Relaxed structures: Pnma Ni2Si(100) on Fm-3m Al(110)

4 cells of Ni2Si(100) on 9 of Al(110), with [001] along [1-11]; the film is strained by −1.2% and −1.5% in the plane and +2.1% along its normal. The learned potential PET-MAD placed the film on the substrate, for up to three pairs of terminations. DFT then relaxed up to 6 Å on each side of the interface, with the rest of the substrate held and the rest of the film rigid, and the same atoms of each slab alone.

The interface (81 Al, 80 Ni and 40 Si atoms), relaxed in r2SCAN+rVV10:
201
Lattice="-5.6254 3.9777 0 -8.4381 -11.9332 0 0 0 38.4" pbc="T T F"
Al -11.251 -7.955 7.367
Al -8.438 -7.955 7.367
Al -5.626 -7.955 7.367
Al -8.438 -3.977 7.367
Al -5.626 -3.977 7.367
Al -2.813 -3.977 7.367
Al -5.626 0.001 7.367
Al -2.813 0.001 7.367
Al 0 0.001 7.367
Al -9.845 -9.946 8.686
Al -7.033 -9.946 8.686
Al -9.845 -5.968 8.686
Al -7.033 -5.968 8.686
Al -4.22 -5.968 8.686
Al -7.033 -1.99 8.686
Al -4.22 -1.99 8.686
Al -1.407 -1.99 8.686
Al -4.22 1.988 8.686
Al -11.25 -7.957 10.159
Al -8.437 -7.957 10.159
Al -11.25 -3.979 10.159
Al -8.437 -3.979 10.159
Al -5.624 -3.979 10.159
Al -8.437 -0.001 10.159
Al -5.624 -0.001 10.159
Al -2.812 -0.001 10.159
Al -5.624 3.976 10.159
Al -9.843 -9.946 11.528
Al -12.656 -5.968 11.528
Al -9.843 -5.968 11.528
Al -7.031 -5.968 11.528
Al -9.843 -1.991 11.528
Al -7.031 -1.991 11.528
Al -4.218 -1.991 11.528
Al -7.031 1.987 11.528
Al -4.218 1.987 11.528
Al -11.251 -7.956 12.969
Al -8.438 -7.956 12.969
Al -5.625 -7.956 12.969
Al -8.438 -3.978 12.969
Al -5.625 -3.978 12.969
Al -2.813 -3.978 12.969
Al -5.625 0 12.969
Al -2.813 0 12.969
Al 0 0 12.969
Al -9.871 -9.905 14.348
Al -12.636 -5.965 14.345
Al -9.824 -6.024 14.324
Al -9.834 -1.984 14.299
Al -7.035 -1.954 14.324
Al -1.422 -1.976 14.342
Al -7.019 -5.998 14.403
Al -4.21 -2.009 14.389
Al -4.228 2.009 14.377
Al -8.417 -11.841 15.669
Al -11.26 -3.999 15.731
Al -8.4 -4.033 15.689
Al -5.613 -4.004 15.732
Al -5.618 0.039 15.696
Al -8.412 -8.004 15.817
Al -2.861 0.075 15.776
Al -11.307 -8.011 15.866
Al -2.813 -3.876 16.033
Al -9.846 -2.057 16.933
Al -9.776 -5.952 16.987
Al -7.083 -2.123 16.981
Al -6.818 2.107 16.999
Al -9.915 -9.95 17.141
Al -12.572 -5.894 17.144
Al -4.367 -1.792 17.185
Al -6.945 -6.258 17.754
Al -4.068 1.864 17.886
Al -13.923 -7.852 18.268
Al -6.091 -0.07 18.368
Al -5.126 -4 18.545
Ni -2.779 -2.897 18.468
Al -8.489 -3.823 18.552
Al -11 -7.652 18.727
Al -2.573 -0.306 18.7
Al -8.491 -8.501 18.893
Ni -4.919 -6.412 19.109
Al -11.05 -4.699 19.142
Ni -8.935 -6.194 19.164
Ni -6.584 -2.354 19.31
Ni -6.334 2.162 19.427
Al -8.524 -1.058 19.469
Ni -10.385 -10.049 19.603
Ni -12.802 -6.328 19.606
Ni -4.424 -1.309 19.761
Ni -6.888 -4.968 20.032
Ni -12.605 -8.828 20.189
Si -4.433 0.875 20.582
Si -8.869 -11.575 20.748
Si -2.656 -2.555 20.73
Ni -6.561 -0.047 20.657
Si -7.358 -7.251 20.873
Ni -8.619 -2.98 20.873
Ni -10.767 -6.148 20.954
Si -4.972 -5.53 21.124
Ni -4.815 -3.291 21.168
Ni -2.535 -0.35 21.201
Ni -8.622 -9.295 21.3
Si -10.656 -8.332 21.314
Si -8.821 -5.156 21.312
Si -6.667 -2.08 21.562
Ni -10.816 -3.722 21.77
Ni -6.091 2.067 21.956
Ni -12.614 -7.053 22.091
Ni -8.552 -0.768 22.082
Ni -4.881 -0.839 22.343
Ni -3.177 1.854 22.337
Ni -9.103 -7.079 22.522
Ni -7.018 -4.15 22.478
Ni -7.133 -8.468 23.027
Ni -2.972 -2.401 22.962
Ni -0.899 0.532 22.964
Si -10.96 -5.773 23.27
Ni -5.046 -5.492 23.323
Si -8.873 -2.852 23.254
Si -6.783 0.254 23.287
Si -4.737 3.181 23.434
Si -9.23 -9.251 23.548
Si -4.989 -3.239 23.523
Si -2.937 -0.228 23.547
Si -7.068 -6.327 23.731
Ni -11.067 -7.99 23.916
Ni -8.901 -5.025 23.933
Ni -6.856 -1.941 23.904
Ni -4.79 1.002 24.019
Ni -7.471 -10.503 24.525
Ni -10.905 -3.651 24.528
Ni -1.18 -1.513 24.5
Ni -3.193 -4.478 24.573
Ni -6.527 -4.373 24.946
Ni -4.422 -1.468 24.892
Ni -2.304 1.53 24.892
Ni -8.663 -7.469 24.956
Ni -10.677 -5.99 25.611
Ni -8.567 -3.007 25.611
Ni -6.458 -0.024 25.611
Ni -4.348 2.96 25.611
Si -6.878 -8.671 25.851
Si -4.768 -5.688 25.851
Si -2.659 -2.704 25.851
Si -0.549 0.279 25.851
Si -10.746 -8.174 26.193
Si -8.636 -5.19 26.193
Si -6.527 -2.207 26.193
Si -4.417 0.776 26.193
Ni -8.914 -9.474 26.451
Ni -6.805 -6.491 26.451
Ni -4.695 -3.508 26.451
Ni -2.586 -0.524 26.451
Ni -12.563 -6.892 27.019
Ni -10.453 -3.909 27.019
Ni -8.344 -0.926 27.019
Ni -6.234 2.058 27.019
Ni -9.1 -7.102 27.404
Ni -6.99 -4.119 27.404
Ni -4.881 -1.136 27.404
Ni -2.771 1.848 27.404
Ni -7.149 -8.479 28.138
Ni -5.039 -5.496 28.138
Ni -2.93 -2.513 28.138
Ni -0.82 0.47 28.138
Si -10.927 -5.81 28.233
Si -8.817 -2.827 28.233
Si -6.707 0.157 28.233
Si -4.598 3.14 28.233
Ni -11.01 -7.989 28.747
Ni -8.901 -5.005 28.747
Ni -6.791 -2.022 28.747
Ni -4.681 0.961 28.747
Si -9.156 -9.297 28.769
Si -7.046 -6.314 28.769
Si -4.937 -3.33 28.769
Si -2.827 -0.347 28.769
Ni -12.943 -6.62 29.541
Ni -10.833 -3.636 29.541
Ni -8.723 -0.653 29.541
Ni -6.614 2.33 29.541
Ni -8.819 -7.299 29.918
Ni -6.709 -4.316 29.918
Ni -4.6 -1.333 29.918
Ni -2.49 1.651 29.918
Ni -10.727 -5.948 30.517
Ni -8.617 -2.964 30.517
Ni -6.508 0.019 30.517
Ni -4.398 3.002 30.517
Si -6.947 -8.623 30.673
Si -4.837 -5.64 30.673
Si -2.728 -2.656 30.673
Si -0.618 0.327 30.673
Si -10.794 -8.137 31.047
Si -8.685 -5.154 31.047
Si -6.575 -2.171 31.047
Si -4.466 0.813 31.047
Ni -8.959 -9.439 31.118
Ni -6.849 -6.455 31.118
Ni -4.74 -3.472 31.118
Ni -2.63 -0.489 31.118

The strained slab of Pnma Ni2Si(100) alone (80 Ni and 40 Si atoms), relaxed in r2SCAN+rVV10:
120
Lattice="-5.6254 3.9777 0 -8.4381 -11.9332 0 0 0 25.6" pbc="T T F"
Ni -12.749 -6.744 7.087
Ni -10.64 -3.761 7.087
Ni -8.53 -0.778 7.087
Ni -6.42 2.205 7.087
Ni -8.767 -7.322 7.345
Ni -6.658 -4.339 7.345
Ni -4.548 -1.355 7.346
Ni -2.439 1.627 7.346
Si -10.814 -8.112 7.846
Si -6.595 -2.146 7.85
Si -6.949 -8.608 7.855
Si -4.84 -5.625 7.854
Si -8.705 -5.129 7.85
Si -2.73 -2.641 7.853
Si -0.621 0.342 7.853
Si -4.485 0.837 7.856
Ni -10.725 -5.939 8.201
Ni -8.616 -2.955 8.201
Ni -6.507 0.028 8.202
Ni -4.396 3.013 8.201
Ni -8.959 -9.424 8.573
Ni -6.849 -6.441 8.573
Ni -4.739 -3.458 8.573
Ni -2.629 -0.475 8.574
Ni -12.594 -6.854 9.467
Ni -10.484 -3.872 9.467
Ni -8.375 -0.888 9.467
Ni -6.264 2.095 9.467
Ni -9.202 -7.015 9.807
Ni -7.093 -4.032 9.807
Ni -4.983 -1.048 9.807
Ni -2.875 1.934 9.807
Ni -7.184 -8.442 10.237
Ni -5.074 -5.459 10.236
Ni -2.965 -2.475 10.236
Ni -0.855 0.508 10.236
Si -10.972 -5.765 10.632
Si -8.862 -2.781 10.632
Si -6.753 0.202 10.632
Si -4.643 3.186 10.632
Si -9.261 -9.212 10.813
Si -7.151 -6.228 10.814
Si -5.041 -3.245 10.813
Si -2.932 -0.262 10.814
Ni -11.065 -7.936 11.313
Ni -8.956 -4.953 11.313
Ni -6.846 -1.97 11.313
Ni -4.737 1.014 11.314
Ni -7.507 -10.45 11.855
Ni -5.397 -7.467 11.855
Ni -3.288 -4.483 11.855
Ni -1.178 -1.5 11.855
Ni -8.62 -7.428 12.241
Ni -6.51 -4.445 12.241
Ni -4.401 -1.462 12.24
Ni -2.291 1.522 12.241
Ni -10.676 -5.976 12.939
Ni -8.566 -2.993 12.939
Ni -6.457 -0.01 12.939
Ni -4.347 2.974 12.939
Si -6.877 -8.657 13.178
Si -4.768 -5.673 13.178
Si -2.658 -2.69 13.178
Si -0.549 0.293 13.178
Si -10.745 -8.16 13.52
Si -8.636 -5.176 13.52
Si -6.526 -2.193 13.52
Si -4.417 0.79 13.52
Ni -8.914 -9.46 13.778
Ni -6.804 -6.477 13.778
Ni -4.695 -3.494 13.778
Ni -2.585 -0.51 13.778
Ni -12.562 -6.878 14.346
Ni -10.453 -3.895 14.346
Ni -8.343 -0.912 14.346
Ni -6.234 2.072 14.346
Ni -9.099 -7.088 14.731
Ni -6.99 -4.105 14.731
Ni -4.88 -1.121 14.731
Ni -2.771 1.862 14.731
Ni -7.148 -8.465 15.465
Ni -5.038 -5.482 15.465
Ni -2.929 -2.499 15.465
Ni -0.819 0.484 15.465
Si -10.926 -5.796 15.56
Si -8.816 -2.813 15.56
Si -6.707 0.171 15.56
Si -4.597 3.154 15.56
Si -9.155 -9.283 16.096
Ni -11.009 -7.975 16.074
Si -7.045 -6.3 16.096
Ni -8.9 -4.991 16.074
Si -4.936 -3.316 16.096
Ni -6.79 -2.008 16.074
Si -2.826 -0.333 16.096
Ni -4.681 0.975 16.074
Ni -12.942 -6.606 16.868
Ni -10.832 -3.622 16.868
Ni -8.723 -0.639 16.868
Ni -6.613 2.344 16.868
Ni -8.818 -7.285 17.245
Ni -6.708 -4.302 17.245
Ni -4.599 -1.319 17.245
Ni -2.489 1.665 17.245
Ni -10.726 -5.933 17.844
Ni -8.617 -2.95 17.844
Ni -6.507 0.033 17.844
Ni -4.398 3.016 17.844
Si -6.946 -8.609 18
Si -4.837 -5.626 18
Si -2.727 -2.642 18
Si -0.618 0.341 18
Ni -8.958 -9.425 18.445
Si -10.794 -8.123 18.374
Ni -6.848 -6.441 18.445
Si -8.684 -5.14 18.374
Ni -4.739 -3.458 18.445
Si -6.575 -2.157 18.374
Ni -2.629 -0.475 18.445
Si -4.465 0.827 18.374

The interface (81 Al, 80 Ni and 40 Si atoms), relaxed in r2SCAN+rVV10:
201
Lattice="-5.6254 3.9777 0 -8.4381 -11.9332 0 0 0 38.4" pbc="T T F"
Al -11.251 -7.955 7.113
Al -8.438 -7.955 7.113
Al -5.626 -7.955 7.113
Al -8.438 -3.977 7.113
Al -5.626 -3.977 7.113
Al -2.813 -3.977 7.113
Al -5.626 0.001 7.113
Al -2.813 0.001 7.113
Al 0 0.001 7.113
Al -9.845 -9.946 8.432
Al -7.033 -9.946 8.432
Al -9.845 -5.968 8.432
Al -7.033 -5.968 8.432
Al -4.22 -5.968 8.432
Al -7.033 -1.99 8.432
Al -4.22 -1.99 8.432
Al -1.407 -1.99 8.432
Al -4.22 1.988 8.432
Al -11.25 -7.957 9.905
Al -8.437 -7.957 9.905
Al -11.25 -3.979 9.905
Al -8.437 -3.979 9.905
Al -5.624 -3.979 9.905
Al -8.437 -0.001 9.905
Al -5.624 -0.001 9.905
Al -2.812 -0.001 9.905
Al -5.624 3.976 9.905
Al -9.843 -9.946 11.275
Al -12.656 -5.968 11.275
Al -9.843 -5.968 11.275
Al -7.031 -5.968 11.275
Al -9.843 -1.991 11.275
Al -7.031 -1.991 11.275
Al -4.218 -1.991 11.275
Al -7.031 1.987 11.275
Al -4.218 1.987 11.275
Al -11.251 -7.956 12.715
Al -8.438 -7.956 12.715
Al -5.625 -7.956 12.715
Al -8.438 -3.978 12.715
Al -5.625 -3.978 12.715
Al -2.813 -3.978 12.715
Al -5.625 0 12.715
Al -2.813 0 12.715
Al 0 0 12.715
Al -7.045 -9.94 14.023
Al -9.852 -9.957 14.087
Al -9.86 -5.944 14.085
Al -7.028 -5.943 14.073
Al -9.816 -1.983 14.127
Al -6.996 -1.988 14.13
Al -4.193 -2.004 14.148
Al -7.047 1.963 14.189
Al -4.19 1.959 14.16
Al -5.62 -7.926 15.422
Al -5.625 0.002 15.449
Al -5.642 3.907 15.448
Al -11.263 -7.927 15.495
Al -8.452 -7.896 15.478
Al -5.574 -4.004 15.459
Al -8.445 -3.922 15.507
Al -8.379 -0.096 15.59
Al -2.8 -0.047 15.671
Al -7.09 -9.921 16.657
Al -9.853 -9.847 16.8
Al -7.036 -5.931 16.773
Al -9.892 -5.882 16.868
Al -4.061 -2.153 16.938
Al -6.998 -2.026 17.038
Al -9.758 -2.181 17.206
Al -4.069 2.147 17.188
Al -6.94 1.875 17.424
Al -8.375 -11.736 18.042
Al -5.15 -0.095 17.985
Al -5.976 -7.995 18.076
Al -5.647 -4.084 18.085
Al -10.909 -7.788 18.337
Al -8.429 -4.378 18.441
Al -8.478 -0.131 18.374
Al -2.539 0.081 18.715
Al -8.535 -9 18.952
Ni -10.318 -5.589 19.419
Ni -8.185 -2.299 19.472
Ni -12.618 -8.582 19.691
Ni -6.469 0.407 19.735
Ni -2.802 -2.089 19.781
Ni -4.648 -4.954 20.02
Ni -8.981 -11.066 20.209
Ni -6.768 -8.101 20.242
Si -8.51 -6.71 20.333
Si -10.321 -3.231 20.332
Si -10.828 -9.807 20.373
Si -6.512 -3.734 20.434
Si -4.562 -0.833 20.399
Si -6.287 2.579 20.445
Si -12.449 -6.364 20.599
Ni -10.587 -7.597 20.883
Ni -8.563 -4.54 20.936
Si -8.346 -0.229 20.929
Ni -4.441 1.347 21.055
Ni -6.54 -1.588 21.181
Ni -2.395 -0.134 21.54
Ni -8.669 -9.02 21.601
Ni -6.489 -5.984 21.554
Ni -4.497 -2.945 21.631
Ni -10.94 -5.096 21.993
Ni -8.984 -2.197 22.005
Ni -13.141 -8.114 22.063
Ni -6.754 0.935 22.131
Ni -11.082 -9.522 22.613
Ni -8.949 -6.562 22.589
Ni -6.878 -3.569 22.695
Ni -4.758 -0.572 22.698
Si -9.276 -10.834 22.888
Si -7.116 -7.841 22.869
Si -5.042 -4.857 22.926
Si -2.936 -1.855 22.967
Si -11.03 -7.313 23.129
Si -8.933 -4.367 23.202
Si -4.692 1.64 23.269
Si -6.783 -1.389 23.381
Ni -7.22 -10.017 23.512
Ni -2.999 -4.074 23.485
Ni -5.122 -7.049 23.555
Ni -0.897 -1.05 23.567
Ni -9.253 -8.584 24.104
Ni -7.137 -5.626 24.106
Ni -4.986 -2.655 24.134
Ni -2.901 0.371 24.105
Ni -12.537 -8.453 24.518
Ni -10.457 -5.526 24.499
Ni -8.38 -2.535 24.524
Ni -6.243 0.492 24.554
Ni -8.959 -11.034 25.195
Ni -6.85 -8.05 25.195
Ni -4.74 -5.067 25.195
Ni -2.631 -2.084 25.195
Si -10.786 -9.737 25.434
Si -8.676 -6.753 25.434
Si -6.567 -3.77 25.434
Si -4.457 -0.787 25.434
Si -12.544 -6.256 25.776
Si -10.435 -3.273 25.776
Si -8.325 -0.289 25.776
Si -6.216 2.694 25.776
Ni -10.717 -7.553 26.015
Ni -8.607 -4.569 26.015
Ni -6.498 -1.586 26.015
Ni -4.388 1.397 26.015
Ni -8.733 -8.953 26.597
Ni -6.624 -5.97 26.597
Ni -4.514 -2.986 26.597
Ni -2.405 -0.003 26.597
Ni -13.024 -8.157 27.019
Ni -10.915 -5.174 27.019
Ni -8.805 -2.19 27.019
Ni -6.696 0.793 27.019
Ni -11.056 -9.545 27.672
Ni -8.946 -6.562 27.672
Ni -6.837 -3.579 27.672
Ni -4.727 -0.596 27.672
Si -9.215 -10.848 27.808
Si -7.105 -7.865 27.808
Si -4.996 -4.882 27.808
Si -2.886 -1.898 27.808
Si -10.947 -7.382 28.337
Si -8.837 -4.399 28.337
Si -6.728 -1.416 28.337
Si -4.618 1.567 28.337
Ni -7.167 -10.059 28.41
Ni -5.057 -7.076 28.41
Ni -2.948 -4.093 28.41
Ni -0.838 -1.109 28.41
Ni -9.143 -8.661 29.052
Ni -7.034 -5.678 29.052
Ni -4.924 -2.694 29.052
Ni -2.815 0.289 29.052
Ni -12.591 -8.457 29.544
Ni -10.481 -5.474 29.544
Ni -8.372 -2.49 29.544
Ni -6.262 0.493 29.544
Ni -8.911 -11.059 30.044
Ni -6.801 -8.075 30.044
Ni -4.692 -5.092 30.044
Ni -2.582 -2.109 30.044
Si -10.682 -9.805 30.71
Si -8.573 -6.821 30.71
Si -12.485 -6.292 30.717
Si -6.463 -3.838 30.71
Si -10.375 -3.309 30.717
Si -4.354 -0.855 30.71
Si -8.266 -0.325 30.717
Si -6.156 2.658 30.717
Ni -10.655 -7.587 30.752
Ni -8.546 -4.603 30.752
Ni -6.436 -1.62 30.752
Ni -4.327 1.363 30.752
Ni -8.636 -9.014 31.396
Ni -6.527 -6.031 31.396
Ni -4.417 -3.048 31.396
Ni -2.308 -0.064 31.396

The strained slab of Pnma Ni2Si(100) alone (80 Ni and 40 Si atoms), relaxed in r2SCAN+rVV10:
120
Lattice="-5.6254 3.9777 0 -8.4381 -11.9332 0 0 0 25.6" pbc="T T F"
Ni -12.542 -8.5 6.921
Ni -10.433 -5.518 6.921
Ni -8.323 -2.534 6.921
Ni -6.214 0.449 6.921
Si -12.476 -6.31 7.525
Si -10.367 -3.327 7.524
Si -8.257 -0.343 7.523
Si -6.147 2.64 7.522
Ni -8.938 -11.05 7.605
Si -10.773 -9.751 7.573
Ni -6.829 -8.066 7.605
Si -8.664 -6.768 7.573
Ni -4.719 -5.083 7.605
Si -6.554 -3.785 7.573
Ni -2.609 -2.099 7.605
Si -4.445 -0.802 7.573
Ni -10.695 -7.569 8.234
Ni -8.585 -4.586 8.234
Ni -6.476 -1.603 8.234
Ni -4.366 1.381 8.234
Ni -8.738 -8.954 8.807
Ni -6.628 -5.97 8.807
Ni -4.519 -2.987 8.807
Ni -2.41 -0.003 8.807
Ni -13.072 -8.126 9.302
Ni -10.963 -5.142 9.302
Ni -8.853 -2.159 9.302
Ni -6.744 0.824 9.302
Ni -11.061 -9.548 9.88
Ni -8.951 -6.565 9.88
Ni -6.841 -3.581 9.88
Ni -4.732 -0.598 9.88
Si -9.222 -10.849 10.055
Si -7.112 -7.865 10.055
Si -5.003 -4.882 10.055
Si -2.893 -1.899 10.055
Si -11.034 -7.33 10.433
Si -8.924 -4.346 10.432
Si -6.815 -1.363 10.433
Si -4.705 1.62 10.432
Ni -7.229 -10.021 10.753
Ni -5.119 -7.038 10.753
Ni -3.01 -4.054 10.753
Ni -0.9 -1.071 10.754
Ni -9.235 -8.601 11.332
Ni -7.125 -5.618 11.332
Ni -5.016 -2.634 11.332
Ni -2.906 0.349 11.332
Ni -12.566 -8.484 11.756
Ni -10.457 -5.501 11.756
Ni -8.347 -2.518 11.756
Ni -6.237 0.466 11.756
Ni -8.968 -11.031 12.4
Ni -6.858 -8.048 12.4
Ni -4.749 -5.065 12.4
Ni -2.639 -2.081 12.4
Si -10.794 -9.734 12.639
Si -8.685 -6.751 12.639
Si -6.575 -3.768 12.639
Si -4.466 -0.784 12.639
Si -12.553 -6.254 12.981
Si -10.443 -3.27 12.981
Si -8.334 -0.287 12.981
Si -6.224 2.696 12.981
Ni -10.725 -7.55 13.22
Ni -8.616 -4.567 13.22
Ni -6.506 -1.584 13.22
Ni -4.397 1.4 13.22
Ni -8.742 -8.951 13.802
Ni -6.632 -5.967 13.802
Ni -4.523 -2.984 13.802
Ni -2.413 -0.001 13.802
Ni -13.033 -8.155 14.224
Ni -10.923 -5.171 14.224
Ni -8.814 -2.188 14.224
Ni -6.704 0.795 14.224
Ni -11.064 -9.543 14.877
Ni -8.954 -6.56 14.877
Ni -6.845 -3.576 14.877
Ni -4.736 -0.593 14.877
Si -9.223 -10.846 15.013
Si -7.114 -7.862 15.013
Si -5.004 -4.879 15.013
Si -2.895 -1.896 15.013
Si -10.955 -7.38 15.542
Si -8.846 -4.397 15.542
Si -6.736 -1.413 15.542
Si -4.627 1.57 15.542
Ni -7.175 -10.057 15.615
Ni -5.066 -7.073 15.615
Ni -2.956 -4.09 15.615
Ni -0.847 -1.107 15.615
Ni -9.152 -8.659 16.257
Ni -7.042 -5.675 16.257
Ni -4.933 -2.692 16.257
Ni -2.823 0.291 16.257
Ni -12.599 -8.455 16.749
Ni -10.49 -5.471 16.749
Ni -8.38 -2.488 16.749
Ni -6.271 0.495 16.749
Ni -8.919 -11.056 17.249
Ni -6.81 -8.073 17.249
Ni -4.7 -5.09 17.249
Ni -2.591 -2.107 17.249
Si -10.691 -9.802 17.916
Si -8.581 -6.819 17.916
Si -12.493 -6.29 17.922
Si -6.472 -3.836 17.916
Si -10.384 -3.306 17.922
Si -4.362 -0.852 17.916
Si -8.274 -0.323 17.922
Si -6.165 2.66 17.922
Ni -10.664 -7.584 17.957
Ni -8.554 -4.601 17.957
Ni -6.445 -1.618 17.957
Ni -4.335 1.366 17.957
Ni -8.645 -9.012 18.601
Ni -6.535 -6.029 18.601
Ni -4.426 -3.045 18.601
Ni -2.316 -0.062 18.601

The interface (81 Al, 80 Ni and 40 Si atoms), relaxed in r2SCAN+rVV10:
201
Lattice="-5.6254 3.9777 0 -8.4381 -11.9332 0 0 0 38.4" pbc="T T F"
Al -11.251 -7.955 7.066
Al -8.438 -7.955 7.066
Al -5.626 -7.955 7.066
Al -8.438 -3.977 7.066
Al -5.626 -3.977 7.066
Al -2.813 -3.977 7.066
Al -5.626 0.001 7.066
Al -2.813 0.001 7.066
Al 0 0.001 7.066
Al -9.845 -9.946 8.385
Al -7.033 -9.946 8.385
Al -9.845 -5.968 8.385
Al -7.033 -5.968 8.385
Al -4.22 -5.968 8.385
Al -7.033 -1.99 8.385
Al -4.22 -1.99 8.385
Al -1.407 -1.99 8.385
Al -4.22 1.988 8.385
Al -11.25 -7.957 9.858
Al -8.437 -7.957 9.858
Al -11.25 -3.979 9.858
Al -8.437 -3.979 9.858
Al -5.624 -3.979 9.858
Al -8.437 -0.001 9.858
Al -5.624 -0.001 9.858
Al -2.812 -0.001 9.858
Al -5.624 3.976 9.858
Al -9.843 -9.946 11.228
Al -12.656 -5.968 11.228
Al -9.843 -5.968 11.228
Al -7.031 -5.968 11.228
Al -9.843 -1.991 11.228
Al -7.031 -1.991 11.228
Al -4.218 -1.991 11.228
Al -7.031 1.987 11.228
Al -4.218 1.987 11.228
Al -11.251 -7.956 12.668
Al -8.438 -7.956 12.668
Al -5.625 -7.956 12.668
Al -8.438 -3.978 12.668
Al -5.625 -3.978 12.668
Al -2.813 -3.978 12.668
Al -5.625 0 12.668
Al -2.813 0 12.668
Al 0 0 12.668
Al -7.055 -5.985 14.001
Al -4.23 -5.963 14.032
Al -7.032 -1.955 14.046
Al -4.208 -1.956 14.028
Al -9.806 -9.991 14.1
Al -12.655 -5.976 14.101
Al -9.835 -5.961 14.105
Al -7.004 1.998 14.068
Al -4.207 1.967 14.073
Al -11.232 -8.024 15.333
Al -8.494 -7.988 15.444
Al -5.694 -3.923 15.373
Al -8.391 0.029 15.417
Al -2.77 -0.026 15.429
Al -11.241 -3.984 15.485
Al -8.462 -3.931 15.472
Al -5.626 0.046 15.501
Al -5.598 3.912 15.529
Al -7.013 -6.023 16.699
Al -4.291 -5.808 16.742
Al -4.19 -2.134 16.741
Al -7.068 -1.817 16.847
Al -12.54 -5.935 16.901
Al -4.148 1.812 16.951
Al -9.706 -10.13 17.185
Al -9.739 -5.705 17.153
Al -7.023 1.083 17.76
Al -11.062 -7.978 17.873
Al -5.982 -3.991 18.025
Al -8.361 -7.907 18.118
Al -2.554 -0.475 18.052
Al -8.591 -3.445 18.336
Al -5.392 3.727 18.3
Al -5.302 -0.904 18.803
Al -5.755 -7.501 18.985
Ni -7.586 -5.691 18.995
Al -3.57 -4.415 19.043
Ni -9.823 -8.863 19.777
Si -5.204 1.509 19.812
Si -9.477 -4.968 20.087
Ni -5.436 -3.054 20.084
Si -7.357 -1.879 20.081
Ni -3.521 0.026 20.105
Si -1.447 0.863 20.099
Si -11.706 -7.598 20.173
Ni -7.241 0.43 20.222
Si -5.783 -5.266 20.436
Ni -9.511 -2.594 20.49
Si -3.428 -2.173 20.526
Si -7.866 -8.043 20.573
Ni -11.617 -5.408 20.654
Ni -5.295 3.562 20.664
Ni -7.504 -3.969 21.248
Ni -5.431 -0.929 21.325
Ni -3.234 2.14 21.271
Ni -9.683 -6.876 21.373
Ni -8.348 -10.052 21.662
Ni -6.138 -7.095 21.748
Ni -3.976 -4.189 21.651
Ni -1.9 -1.005 21.707
Ni -5.554 1.46 22.142
Ni -9.768 -4.527 22.345
Ni -7.659 -1.572 22.336
Ni -11.965 -7.486 22.424
Si -5.823 -2.87 22.507
Si -3.745 0.183 22.537
Si -10.106 -8.79 22.573
Si -7.962 -5.824 22.573
Si -7.585 0.667 22.644
Si -11.835 -5.305 22.927
Si -9.704 -2.338 22.858
Si -5.546 3.619 22.942
Ni -8.062 -7.993 23.136
Ni -5.924 -5.026 23.134
Ni -3.803 -2.034 23.101
Ni -1.72 0.982 23.2
Ni -10.051 -6.582 23.828
Ni -7.916 -3.615 23.798
Ni -5.839 -0.563 23.776
Ni -3.755 2.344 23.788
Ni -7.796 -10.399 24.202
Ni -5.64 -7.438 24.202
Ni -3.501 -4.444 24.156
Ni -1.449 -1.557 24.164
Ni -9.791 -8.999 24.837
Ni -7.666 -6.033 24.829
Ni -5.546 -3.048 24.781
Ni -3.446 -0.071 24.801
Si -11.632 -7.715 25.047
Si -7.379 -1.746 25.046
Si -9.491 -4.73 25.063
Si -5.276 1.222 25.085
Si -7.742 -8.207 25.418
Si -5.633 -5.224 25.418
Si -3.523 -2.24 25.418
Si -1.414 0.743 25.418
Ni -11.54 -5.526 25.657
Ni -9.431 -2.543 25.657
Ni -7.321 0.441 25.657
Ni -5.212 3.424 25.657
Ni -9.55 -6.955 26.297
Ni -7.44 -3.972 26.297
Ni -5.33 -0.989 26.297
Ni -3.221 1.995 26.297
Ni -8.276 -10.073 26.674
Ni -6.167 -7.09 26.674
Ni -4.057 -4.107 26.674
Ni -1.948 -1.123 26.674
Ni -11.892 -7.521 27.293
Ni -9.782 -4.538 27.293
Ni -7.673 -1.555 27.293
Ni -5.563 1.429 27.293
Si -10.066 -8.816 27.601
Si -7.957 -5.832 27.601
Si -5.847 -2.849 27.601
Si -3.738 0.134 27.601
Si -11.794 -5.35 27.941
Si -9.685 -2.367 27.941
Si -7.576 0.616 27.941
Si -5.466 3.6 27.941
Ni -8.021 -8.019 28.205
Ni -5.911 -5.036 28.205
Ni -3.802 -2.052 28.205
Ni -1.692 0.931 28.205
Ni -10.015 -6.613 28.767
Ni -7.905 -3.63 28.767
Ni -5.796 -0.647 28.767
Ni -3.686 2.336 28.767
Ni -7.837 -10.384 29.073
Ni -5.727 -7.401 29.073
Ni -3.618 -4.417 29.073
Ni -1.508 -1.434 29.073
Ni -9.797 -8.998 29.87
Ni -7.688 -6.014 29.87
Ni -5.578 -3.031 29.87
Ni -3.469 -0.048 29.87
Ni -11.556 -5.513 30.352
Ni -9.446 -2.53 30.352
Ni -7.337 0.453 30.352
Ni -5.227 3.437 30.352
Si -11.621 -7.707 30.548
Si -9.512 -4.724 30.548
Si -7.402 -1.74 30.548
Si -5.293 1.243 30.548
Si -7.784 -8.183 30.575
Si -5.675 -5.2 30.575
Si -3.565 -2.216 30.575
Si -1.456 0.767 30.575
Ni -9.584 -6.908 31.173
Ni -7.474 -3.925 31.173
Ni -5.365 -0.942 31.173
Ni -3.255 2.042 31.173
Ni -7.998 -10.269 31.422
Ni -5.888 -7.286 31.422
Ni -3.779 -4.302 31.422
Ni -1.669 -1.319 31.422
